Relaxed structures from a DFT study of a Si vacancy near the interface of SiO2 on Si(001) (model 3)

They can include metastable forms and reference structures, such as a clean host or a free molecule. Learned potentials proposed many of the starting structures, and made any amorphous part.

A periodic cell (H12O138Si265, charge +2), relaxed in HSE06:
415
Lattice="10.8886 10.8886 0 -10.8886 10.8886 0 0.5359 0.1607 30.0152" pbc="T T T"
O -8.081 8.188 0.158
O 2.84 8.19 0.176
O -2.561 2.711 0.297
O -2.572 13.593 0.251
Si -2.177 9.239 0.578
Si -6.987 9.325 0.622
Si 3.992 9.31 0.642
Si 4.375 14.999 0.628
Si -6.473 15.058 0.64
Si 1.653 17.984 0.605
Si 1.266 12.054 0.691
Si -9.588 12.17 0.719
Si -3.676 12.489 0.746
Si -1.726 20.004 0.742
Si 1.736 7.171 0.786
Si -3.544 7.288 0.768
Si 7.256 12.445 0.795
Si -1.442 14.659 0.822
Si -3.4 18.261 0.777
Si -1.427 3.74 0.88
Si 2.816 16.3 1.855
Si 2.859 5.421 1.966
Si -2.563 5.495 1.987
Si -5.362 8.202 1.956
Si 5.617 8.184 1.96
Si 2.791 10.815 1.981
Si -8.073 10.91 1.993
Si 5.64 13.625 2.038
Si -2.541 16.396 1.977
Si 0.095 19.093 1.972
Si 8.309 10.835 2.112
Si -2.611 10.899 2.137
Si 0.093 13.49 2.119
Si -5.226 13.679 2.075
Si 0.066 2.585 2.212
Si 1.434 9.228 3.144
Si 1.498 4.056 3.349
Si 4.3 6.742 3.318
Si 4.199 12.216 3.324
Si -6.664 12.268 3.326
Si 1.5 14.954 3.314
Si 4.201 17.63 3.281
Si -3.945 4.115 3.426
Si 6.861 9.549 3.422
Si -9.435 9.55 3.36
Si -4.066 9.551 3.397
Si -3.864 15.026 3.401
Si -1.155 17.667 3.38
Si -1.169 12.139 3.504
Si 9.642 12.127 3.539
Si -1.361 6.627 3.612
Si 2.876 8.102 4.638
Si -2.641 8.211 4.743
Si 0.191 10.655 4.664
Si -8.015 13.609 4.723
Si -2.556 13.585 4.749
Si 2.849 13.583 4.68
Si 0.175 16.298 4.73
Si 5.54 16.334 4.731
Si -2.592 19.035 4.698
Si 2.848 19.03 4.652
Si -2.596 2.71 4.765
Si 0.211 5.403 4.789
Si -5.356 10.93 4.765
Si 5.531 10.905 4.761
Si -5.275 16.313 4.753
Si 0.152 21.712 4.838
Si 1.498 12.153 6.006
Si -1.23 4.046 6.122
Si -3.98 6.774 6.105
Si 1.556 6.799 6.102
Si -6.708 9.507 6.059
Si -1.224 9.486 6.118
Si 4.178 9.496 6.058
Si -9.377 12.243 6.101
Si -3.949 12.26 6.101
Si 6.908 12.254 6.113
Si -1.186 14.935 6.09
Si 4.195 14.942 6.075
Si -6.654 14.963 6.091
Si -3.929 17.69 6.095
Si 1.524 17.676 6.068
Si -1.25 20.36 6.122
Si -2.586 5.427 7.449
Si 0.142 8.12 7.448
Si -5.33 8.181 7.443
Si 5.565 8.158 7.431
Si -8.038 10.869 7.448
Si 2.839 10.853 7.426
Si 0.153 13.531 7.413
Si -2.567 16.299 7.43
Si 2.863 16.318 7.446
Si 0.139 19.008 7.439
Si 0.152 2.696 7.476
Si 2.884 5.426 7.47
Si -2.585 10.885 7.451
Si 8.287 10.876 7.452
Si -5.303 13.611 7.458
Si 5.564 13.616 7.454
Si 1.514 4.062 8.816
Si -1.214 6.768 8.803
Si 4.232 6.804 8.828
Si -3.963 9.532 8.804
Si 1.48 9.507 8.8
Si 6.91 9.528 8.802
Si -6.673 12.242 8.781
Si -1.225 12.232 8.824
Si 4.196 12.239 8.771
Si 9.647 12.231 8.825
Si 1.507 14.917 8.774
Si -3.93 14.964 8.809
Si 6.939 14.96 8.814
Si -1.209 17.646 8.792
Si 4.221 17.682 8.816
Si 1.479 20.391 8.793
Si -2.596 8.136 10.122
Si 5.544 10.912 10.146
Si 0.147 16.275 10.139
Si -2.597 19.017 10.108
Si 0.144 5.408 10.162
Si 2.844 8.167 10.175
Si -5.332 10.913 10.153
Si 0.132 10.858 10.174
Si -8.005 13.594 10.168
Si -2.59 13.602 10.189
Si 2.874 13.592 10.159
Si 8.29 13.603 10.191
Si -5.281 16.324 10.171
Si 5.599 16.33 10.172
Si 2.844 19.055 10.169
Si 0.135 21.747 10.166
Si -1.215 4.074 11.538
Si -3.926 6.8 11.527
Si 1.504 6.76 11.518
Si -1.26 9.482 11.488
Si -6.695 9.569 11.511
Si 4.188 9.575 11.515
Si -9.367 12.223 11.504
Si 1.518 12.225 11.508
Si -4.006 12.273 11.541
Si 6.873 12.27 11.538
Si -6.638 14.962 11.527
Si -1.209 14.961 11.537
Si 4.244 14.958 11.522
Si 1.505 17.632 11.502
Si -3.923 17.688 11.524
Si -1.263 20.366 11.474
Si 0.172 2.691 12.842
Si 0.075 8.08 12.829
Si -5.312 8.207 12.809
Si 5.577 8.207 12.803
Si -2.673 10.826 12.802
Si 8.217 10.823 12.793
Si 0.171 13.58 12.849
Si 0.075 18.962 12.814
Si -2.568 5.441 12.912
Si 2.914 5.434 12.884
Si -8.036 10.907 12.935
Si 2.851 10.912 12.94
Si -2.565 16.328 12.909
Si 2.913 16.32 12.882
Si -5.325 13.651 12.981
Si 5.56 13.652 12.978
Si 9.603 12.186 14.045
Si 1.436 9.429 14.125
Si -1.291 12.191 14.053
Si 1.435 20.312 14.115
Si 1.559 4.04 14.208
Si 4.278 6.88 14.194
Si -4.006 9.514 14.243
Si 6.883 9.513 14.237
Si 1.562 14.927 14.212
Si 4.278 17.763 14.194
Si -1.231 6.783 14.317
Si -3.923 15.041 14.332
Si 6.964 15.04 14.33
Si -1.23 17.672 14.312
Si -6.691 12.285 14.367
Si 4.196 12.29 14.369
Si -0.007 10.748 15.376
Si 10.881 10.742 15.374
Si 2.822 8.168 15.518
Si -2.512 13.553 15.51
Si 8.383 13.552 15.498
Si 2.816 19.051 15.511
Si 0.217 5.383 15.564
Si -5.124 5.755 15.648
Si 5.762 5.758 15.645
Si -2.638 8.182 15.633
Si 8.245 8.178 15.63
Si 0.217 16.272 15.56
Si 3.035 2.962 15.741
Si -5.309 10.892 15.665
Si 5.585 10.897 15.658
Si 3.038 13.853 15.751
O 1.046 0.872 16.102
O 1.053 11.777 16.082
Si -0.784 3.645 16.748
Si -0.785 14.539 16.749
Si 4.209 4.622 16.849
Si 1.784 6.556 16.876
Si -6.886 9.622 16.877
Si 4.01 9.635 16.878
Si 9.389 9.746 16.88
Si -1.495 9.752 16.886
Si -3.628 12.038 16.911
Si 7.268 12.042 16.899
Si 4.213 15.513 16.86
Si 1.782 17.441 16.874
Si 0.814 2.011 17.231
O 2.329 2.601 17.227
Si 0.81 12.903 17.221
O 2.327 13.491 17.236
Si -3.979 7.127 17.258
Si 6.898 7.13 17.259
O 3.003 5.598 17.401
O -2.547 10.905 17.407
O 8.344 10.906 17.401
O 3.005 16.49 17.405
H -7.802 10.56 17.579
H 3.091 10.576 17.573
H -1.213 4.042 18.1
O -5.881 14.885 18.116
H -1.201 14.938 18.104
O 5.014 14.898 18.133
O 1.057 7.199 18.179
O -0.903 8.986 18.204
O -4.142 12.889 18.203
O 6.758 12.904 18.185
O 1.05 18.083 18.175
O -0.908 19.871 18.2
Si -5.513 8.54 18.384
Si 5.371 8.55 18.393
O 0.276 12.128 18.533
O 0.3 1.262 18.565
O -3.342 4.461 18.916
Si -0.278 7.679 18.939
Si -4.59 14.292 18.872
Si 6.309 14.294 18.875
O -3.347 15.341 18.893
Si -0.286 18.562 18.935
O -1.336 6.444 18.958
O -1.347 17.329 18.951
Si -2.908 6.022 19.141
Si -2.917 16.901 19.133
O -4.914 9.831 19.224
O 5.987 9.821 19.252
O -6.098 7.521 19.539
O 4.748 7.534 19.528
Si 0.019 12.145 20.123
Si 0.022 1.248 20.151
O 0.154 8.148 20.425
O -5.068 14.022 20.374
O 5.84 13.99 20.372
O 0.144 19.023 20.422
O -1.563 12.089 20.511
O 9.323 12.07 20.513
O 0.655 2.599 20.732
O -3.172 6.326 20.729
Si -5.242 10.416 20.704
Si 5.657 10.397 20.737
O -10.196 10.775 20.732
O 0.695 10.793 20.718
O -6.228 11.691 20.739
O 0.667 13.509 20.657
O -3.184 17.183 20.724
O 4.664 11.667 20.772
O 3.255 13.84 21.014
O -7.649 13.851 21.043
Si -6.312 7.687 21.142
Si 4.551 7.671 21.136
Si -6.183 13.233 21.227
Si 4.716 13.219 21.229
O -3.851 10.894 21.345
O 1.577 4.966 21.442
Si 0.047 9.458 21.365
O 7.039 10.889 21.388
O 1.606 15.857 21.397
Si 0.039 20.326 21.372
O 3.029 7.266 21.488
O -5.978 9.226 21.528
O 4.924 9.196 21.55
O 3.056 18.154 21.479
Si 1.773 3.349 21.609
O -1.53 9.728 21.631
O 9.353 9.712 21.641
Si -2.299 11.15 21.617
Si 8.598 11.141 21.636
Si 1.783 14.237 21.556
O -5.343 6.74 22.012
O 5.505 6.678 21.968
Si -3.864 6.126 22.185
Si -3.894 16.992 22.172
Si 2.312 6.093 22.335
Si 2.342 16.968 22.309
O -3.931 4.569 22.635
O -3.942 15.446 22.665
O 0.795 9.199 22.765
O -5.679 13.393 22.759
O 5.211 13.408 22.761
O 0.781 20.049 22.77
O 1.527 2.841 23.121
O -2.169 11.848 23.061
O 8.773 11.85 23.072
O 1.511 13.717 23.057
O 3.484 16.148 23.11
O 3.448 5.279 23.151
O 1.322 6.733 23.434
O -3.125 6.931 23.387
O 1.356 17.588 23.421
O -3.189 17.845 23.357
Si -4.719 14.378 23.61
Si 6.192 14.392 23.59
H 1.964 14.13 23.796
H 1.94 3.292 23.859
Si 0.67 8.115 23.945
Si 0.657 18.946 23.935
O -0.872 18.608 24.236
O -0.862 7.836 24.289
O 7.218 13.476 24.431
Si -2.824 12.099 24.501
Si 8.131 12.148 24.511
O -3.705 13.452 24.461
Si 3.912 16.004 24.645
Si 3.921 5.175 24.675
Si -2.278 7.25 24.723
O -5.61 15.204 24.684
O 5.32 15.23 24.671
Si -2.313 18.109 24.687
O -3.731 10.809 24.93
O 7.248 10.855 24.973
O 4.152 6.638 25.303
O 1.383 8.675 25.268
O 2.724 15.102 25.298
O 4.038 17.448 25.343
O 1.325 19.508 25.278
O 2.707 4.397 25.423
O -1.597 12.324 25.535
O 9.357 12.453 25.526
O -2.183 16.718 25.528
O -2.065 5.883 25.587
O 7.957 8.382 25.646
O -2.957 8.379 25.68
O -5.472 8.819 25.744
O 5.455 8.907 25.774
H -8.084 10.604 25.823
Si -4.036 9.562 25.918
Si 6.924 9.594 25.935
H 2.803 10.659 25.959
O 0.748 13.569 26.167
O 0.732 2.896 26.288
Si -6.384 7.658 26.431
Si 4.575 7.71 26.431
Si -8.774 9.449 26.408
Si 2.141 9.45 26.455
Si -0.748 13.129 26.632
Si 2.032 14.449 26.596
Si -0.741 2.333 26.695
Si 2.016 3.763 26.728
O -7.677 8.413 27.045
O -1.539 14.505 26.989
Si -1.917 16.088 26.989
O -1.572 3.675 27.097
Si -1.914 5.261 27.067
O 3.248 8.406 27.058
O 3.129 13.501 27.305
O 3.086 2.763 27.406
O -4.009 10.207 27.421
O 6.979 10.2 27.447
O 5.313 15.025 27.442
O -5.566 15.077 27.455
O 1.076 20.88 27.532
O -5.564 6.831 27.573
O 5.414 6.874 27.555
O 1.061 9.903 27.598
O 1.638 15.649 27.593
O -0.69 16.913 27.685
O 1.67 4.984 27.751
O -3.316 5.458 27.835
O 5.369 12.33 27.794
O -5.576 12.37 27.775
O -0.535 1.232 27.878
O -0.737 6.094 27.862
O -0.544 12.069 27.867
O -3.266 16.277 27.859
Si 4.559 13.706 28.019
Si -6.331 13.773 28.04
Si 5.991 16.345 28.109
Si -4.847 16.38 28.116
Si -4.784 11.144 28.482
Si 6.182 11.119 28.506
Si 0.585 16.404 28.546
Si 0.092 10.752 28.557
Si 11.022 10.801 28.557
Si 0.556 5.633 28.724
O -1.088 9.72 29.116
O 9.928 9.777 29.193
H -3.202 7.19 29.347
O -5.807 10.21 29.322
O 5.149 10.168 29.321
O 1.384 17.589 29.3
H -3.16 18.182 29.365
O -3.696 11.818 29.476
O 7.233 11.818 29.505
O 1.216 6.843 29.634
H 2.384 13.017 29.629
O 4.337 14.032 29.596
O -6.468 14.058 29.632
O 0.017 15.331 29.604
O 0.051 4.459 29.7
O 5.768 5.412 29.727
O 5.765 16.234 29.724
H 2.405 2.401 29.791
O -9.916 11.256 29.862
O 0.807 11.136 29.952

A periodic cell (H12O138Si265, charge +1, net moment 1 μB), relaxed in HSE06:
415
Lattice="10.8886 10.8886 0 -10.8886 10.8886 0 0.5359 0.1607 30.0152" pbc="T T T"
O -8.084 8.187 0.161
O 2.872 8.198 0.168
O -2.546 2.717 0.296
O -2.574 13.587 0.259
Si -2.167 9.185 0.613
Si -6.99 9.324 0.635
Si 4.017 9.316 0.629
Si 4.377 14.99 0.636
Si 1.655 17.979 0.613
Si 1.299 1.297 0.737
Si 1.282 12.057 0.688
Si -6.481 15.082 0.659
Si -1.72 20.012 0.747
Si -3.568 7.26 0.772
Si -3.683 12.485 0.754
Si 7.27 12.458 0.8
Si -1.442 14.65 0.828
Si -3.39 18.264 0.783
Si -1.435 3.769 0.898
Si 1.719 7.276 0.874
Si 2.816 16.294 1.861
Si 2.841 5.45 1.96
Si -2.576 5.497 2.015
Si -5.365 8.204 1.967
Si 5.627 8.185 1.964
Si 2.829 10.829 1.964
Si -8.076 10.914 2
Si 5.648 13.626 2.046
Si -2.537 16.392 1.98
Si 0.097 19.094 1.976
Si 8.318 10.842 2.117
Si -2.625 10.881 2.132
Si 0.095 13.479 2.12
Si -5.232 13.684 2.078
Si 0.066 2.608 2.221
Si 1.478 9.184 3.042
Si 4.313 6.73 3.315
Si 4.213 12.219 3.316
Si -6.669 12.274 3.334
Si 1.501 14.944 3.315
Si 4.199 17.627 3.287
Si -3.944 4.125 3.415
Si 1.494 4.085 3.362
Si -1.249 6.79 3.427
Si -4.064 9.541 3.417
Si -9.435 9.552 3.366
Si 6.87 9.551 3.423
Si -3.857 15.016 3.404
Si -1.152 17.664 3.382
Si -1.168 12.113 3.49
Si 9.644 12.141 3.544
Si 2.883 8.096 4.616
Si 0.201 10.602 4.608
Si 0.156 5.447 4.738
Si -2.646 8.157 4.722
Si -8.026 13.618 4.721
Si -2.548 13.567 4.742
Si 2.851 13.57 4.677
Si 0.177 16.291 4.73
Si 5.536 16.327 4.734
Si -2.588 19.034 4.7
Si 2.845 19.027 4.655
Si -2.6 2.721 4.765
Si -5.363 10.926 4.763
Si 5.538 10.906 4.76
Si -5.266 16.305 4.753
Si 0.15 21.717 4.839
Si 4.178 9.489 6.042
Si 1.492 12.117 5.971
Si -1.217 4.069 6.095
Si -3.988 6.786 6.097
Si 1.541 6.79 6.064
Si -6.712 9.504 6.063
Si -1.234 9.461 6.075
Si -9.381 12.249 6.103
Si -3.95 12.252 6.097
Si 6.912 12.259 6.11
Si -1.184 14.922 6.084
Si 4.191 14.937 6.072
Si -6.655 14.96 6.089
Si -3.924 17.684 6.094
Si 1.522 17.671 6.069
Si -1.249 20.361 6.123
Si -2.594 5.425 7.432
Si 0.14 8.116 7.424
Si -5.34 8.168 7.443
Si 5.563 8.155 7.422
Si 2.838 10.844 7.414
Si -8.044 10.868 7.446
Si -2.577 10.869 7.428
Si 0.157 13.507 7.393
Si -2.564 16.291 7.426
Si 2.86 16.31 7.445
Si 0.137 19.005 7.439
Si 0.138 2.706 7.462
Si 2.874 5.431 7.451
Si 8.285 10.877 7.451
Si -5.302 13.607 7.452
Si 5.56 13.612 7.451
Si 1.51 4.062 8.802
Si -1.216 6.765 8.784
Si 4.226 6.8 8.815
Si -3.962 9.525 8.79
Si 1.474 9.498 8.784
Si 6.907 9.524 8.796
Si -6.674 12.239 8.777
Si -1.227 12.22 8.809
Si 4.191 12.232 8.761
Si 9.649 12.234 8.82
Si 1.503 14.902 8.762
Si -3.931 14.958 8.805
Si 6.939 14.961 8.804
Si -1.21 17.64 8.789
Si 4.212 17.681 8.818
Si 1.477 20.39 8.793
Si 0.14 5.408 10.15
Si -2.595 8.132 10.11
Si -5.329 10.907 10.144
Si 5.54 10.908 10.14
Si 0.146 16.264 10.131
Si -2.6 19.013 10.103
Si 2.84 8.164 10.164
Si 0.132 10.851 10.163
Si -8.009 13.594 10.157
Si -2.589 13.593 10.179
Si 2.872 13.585 10.153
Si 8.285 13.602 10.184
Si -5.286 16.322 10.162
Si 5.596 16.326 10.166
Si 2.837 19.049 10.17
Si 0.129 21.747 10.162
Si -1.217 4.073 11.529
Si -3.927 6.798 11.518
Si 1.501 6.757 11.509
Si -1.261 9.477 11.48
Si -6.696 9.566 11.504
Si 4.184 9.571 11.508
Si -9.369 12.222 11.497
Si 1.515 12.219 11.501
Si -4.007 12.268 11.534
Si 6.87 12.267 11.532
Si -6.64 14.959 11.52
Si -1.212 14.954 11.53
Si 4.242 14.954 11.515
Si 1.499 17.627 11.5
Si -3.927 17.684 11.518
Si -1.266 20.363 11.47
Si 0.17 2.691 12.834
Si 0.074 8.078 12.824
Si -5.313 8.203 12.803
Si 5.573 8.205 12.798
Si -2.673 10.822 12.796
Si 8.214 10.821 12.789
Si 0.169 13.575 12.844
Si 0.069 18.958 12.811
Si -2.569 5.439 12.905
Si 2.911 5.433 12.877
Si -8.037 10.905 12.928
Si 2.848 10.908 12.935
Si -2.569 16.323 12.903
Si 2.911 16.315 12.877
Si -5.326 13.648 12.973
Si 5.557 13.649 12.973
Si -1.293 12.187 14.05
Si 9.602 12.185 14.039
Si 1.435 9.427 14.122
Si 1.433 20.311 14.11
Si 1.557 4.039 14.201
Si 4.275 6.879 14.19
Si -4.008 9.51 14.238
Si 6.879 9.511 14.233
Si 1.56 14.923 14.207
Si 4.277 17.76 14.19
Si -1.232 6.782 14.311
Si -3.926 15.039 14.327
Si 6.962 15.039 14.323
Si -1.235 17.669 14.308
Si -6.693 12.282 14.361
Si 4.193 12.288 14.366
Si -0.008 10.746 15.374
Si 10.879 10.74 15.37
Si 2.821 8.168 15.518
Si -2.515 13.55 15.506
Si 8.382 13.551 15.491
Si 2.815 19.049 15.507
Si 0.217 5.383 15.559
Si -5.125 5.753 15.646
Si 5.759 5.756 15.642
Si -2.639 8.179 15.63
Si 8.238 8.174 15.627
Si 0.214 16.27 15.556
Si 3.034 2.961 15.734
Si -5.311 10.889 15.661
Si 5.583 10.896 15.656
Si 3.036 13.852 15.748
O 1.04 0.864 16.113
O 1.05 11.771 16.087
Si -0.786 3.645 16.742
Si -0.788 14.538 16.743
Si 4.206 4.62 16.845
Si 1.783 6.554 16.873
Si -6.885 9.616 16.876
Si 4.011 9.634 16.88
Si 9.384 9.744 16.873
Si -1.498 9.75 16.882
Si -3.631 12.036 16.908
Si 7.267 12.043 16.895
Si 4.211 15.512 16.857
Si 1.78 17.439 16.87
Si 0.811 2.013 17.231
O 2.328 2.601 17.221
Si 0.806 12.904 17.219
O 2.324 13.491 17.234
Si -3.979 7.126 17.258
Si 6.893 7.129 17.259
O 3.001 5.595 17.401
O -2.55 10.902 17.407
O 8.343 10.906 17.399
O 3.003 16.489 17.404
H -7.8 10.553 17.582
H 3.092 10.575 17.576
H -1.217 4.043 18.093
O -5.884 14.882 18.114
H -1.202 14.935 18.1
O 5.012 14.898 18.132
O 1.055 7.195 18.179
O -0.905 8.985 18.202
O -4.144 12.887 18.203
O 6.759 12.905 18.183
O 1.046 18.08 18.174
O -0.91 19.87 18.194
Si -5.511 8.539 18.386
Si 5.372 8.552 18.398
O 0.273 12.136 18.536
O 0.307 1.278 18.576
O -3.344 4.463 18.921
Si -0.278 7.68 18.938
Si -4.593 14.29 18.869
Si 6.307 14.295 18.873
O -3.35 15.339 18.892
Si -0.289 18.562 18.93
O -1.338 6.445 18.965
O -1.352 17.329 18.952
Si -2.909 6.024 19.148
Si -2.921 16.9 19.132
O -4.916 9.835 19.224
O 5.993 9.819 19.261
O -6.087 7.522 19.548
O 4.749 7.538 19.537
Si 0.019 12.152 20.126
Si 0.024 1.254 20.16
O 0.155 8.153 20.423
O -5.071 14.023 20.373
O 5.838 13.99 20.371
O 0.138 19.026 20.417
O -1.562 12.098 20.519
O 9.324 12.074 20.515
O -3.167 6.323 20.739
Si -5.242 10.421 20.704
Si 5.661 10.4 20.743
O -10.199 10.776 20.735
O 0.694 10.798 20.717
O -6.23 11.693 20.742
O 0.669 13.514 20.662
O -3.187 17.177 20.725
O 0.656 2.598 20.758
O 4.665 11.667 20.774
O 3.256 13.84 21.019
Si -6.303 7.69 21.15
Si 4.555 7.674 21.145
O -7.648 13.855 21.055
Si -6.182 13.235 21.232
Si 4.717 13.22 21.231
O -3.85 10.903 21.342
Si 0.046 9.462 21.364
O 7.04 10.898 21.398
O 1.61 15.861 21.405
Si 0.035 20.327 21.371
O 1.578 4.968 21.459
O 3.033 7.268 21.499
O -5.974 9.232 21.532
O 3.066 18.154 21.485
Si 1.777 3.352 21.629
O 4.929 9.2 21.558
O -1.531 9.732 21.628
O 9.35 9.717 21.644
Si 8.601 11.15 21.643
Si -2.299 11.155 21.621
Si 1.785 14.241 21.562
O 5.511 6.684 21.977
O -5.332 6.751 22.027
Si -3.856 6.129 22.198
Si -3.89 16.991 22.176
Si 2.314 6.098 22.349
Si 2.35 16.97 22.317
O -3.934 4.571 22.644
O -3.945 15.446 22.671
O 0.795 9.206 22.763
O -5.674 13.391 22.762
O 5.214 13.407 22.762
O 0.777 20.045 22.767
O 1.541 2.846 23.143
O -2.17 11.846 23.068
O 8.788 11.864 23.074
O 1.509 13.721 23.063
O 3.49 16.145 23.115
O 3.447 5.285 23.168
O 1.32 6.744 23.44
O -3.109 6.924 23.403
O 1.371 17.595 23.431
O -3.173 17.84 23.357
Si -4.72 14.379 23.619
Si 6.191 14.391 23.598
H 1.954 14.137 23.805
H 1.933 3.312 23.883
Si 0.664 18.95 23.941
Si 0.674 8.129 23.951
O -0.86 18.598 24.247
O -0.859 7.858 24.299
O 7.219 13.475 24.434
Si -2.825 12.098 24.51
Si 8.152 12.161 24.519
O -3.703 13.454 24.466
Si 3.928 5.193 24.692
Si -2.268 7.259 24.742
O -5.615 15.201 24.691
O 5.313 15.22 24.679
Si 3.906 15.998 24.654
Si -2.304 18.1 24.694
O -3.739 10.811 24.93
O 7.285 10.856 24.974
O 4.188 6.662 25.293
O 1.399 8.692 25.264
O 2.713 15.096 25.298
O 1.331 19.533 25.274
O 4.032 17.442 25.351
O 2.708 4.45 25.46
O -1.597 12.317 25.544
O 9.376 12.494 25.527
O -2.179 16.706 25.531
O -2.038 5.905 25.616
O 7.966 8.375 25.648
O -2.96 8.39 25.687
O -5.476 8.813 25.743
O 5.474 8.929 25.792
H -8.068 10.613 25.836
Si -4.046 9.566 25.925
Si 6.95 9.601 25.943
H 2.809 10.668 25.986
O 0.752 13.551 26.191
O 0.732 2.958 26.318
Si -6.388 7.655 26.437
Si 4.596 7.723 26.439
Si -8.768 9.461 26.416
Si 2.148 9.453 26.468
Si 2.037 14.437 26.606
Si -0.733 2.367 26.713
Si -0.748 13.111 26.652
Si 2.015 3.824 26.77
O -7.681 8.412 27.047
O -1.536 14.492 26.997
Si -1.909 16.078 26.995
O -1.575 3.697 27.125
Si -1.899 5.287 27.104
O 3.259 8.406 27.056
O 3.15 13.495 27.295
O 3.079 2.806 27.431
O -4.028 10.218 27.422
O 7.024 10.217 27.447
O 5.327 15.027 27.445
O -5.554 15.082 27.465
O 1.081 20.895 27.534
O -5.569 6.831 27.578
O 5.433 6.879 27.555
O 1.058 9.888 27.605
O 1.65 15.636 27.607
O -0.674 16.902 27.675
O 1.679 5.047 27.793
O -3.315 5.478 27.846
O 5.391 12.331 27.788
O -5.603 12.373 27.782
O -0.526 1.246 27.876
O -0.732 6.123 27.906
O -0.553 12.042 27.879
O -3.254 16.277 27.866
Si 4.575 13.704 28.019
Si -6.334 13.788 28.058
Si 5.994 16.349 28.12
Si -4.836 16.384 28.13
Si 6.211 11.125 28.505
Si -4.8 11.152 28.491
Si 0.092 10.73 28.579
Si 11.028 10.817 28.564
Si 0.591 16.395 28.553
Si 0.567 5.69 28.787
O -1.07 9.691 29.152
O 9.936 9.788 29.196
H -3.267 7.228 29.345
O -5.814 10.211 29.33
O 5.186 10.155 29.301
O 1.385 17.583 29.305
H -3.147 18.187 29.369
O -3.708 11.834 29.472
O 7.252 11.833 29.504
H 2.37 13.03 29.618
O 4.344 14.026 29.594
O -6.461 14.074 29.647
O 0.01 15.323 29.602
O 0.067 4.486 29.729
O 5.779 5.421 29.738
O 1.198 6.902 29.711
O 5.758 16.232 29.729
H 2.415 2.412 29.81
O -9.911 11.274 29.864
O 0.826 11.129 29.957
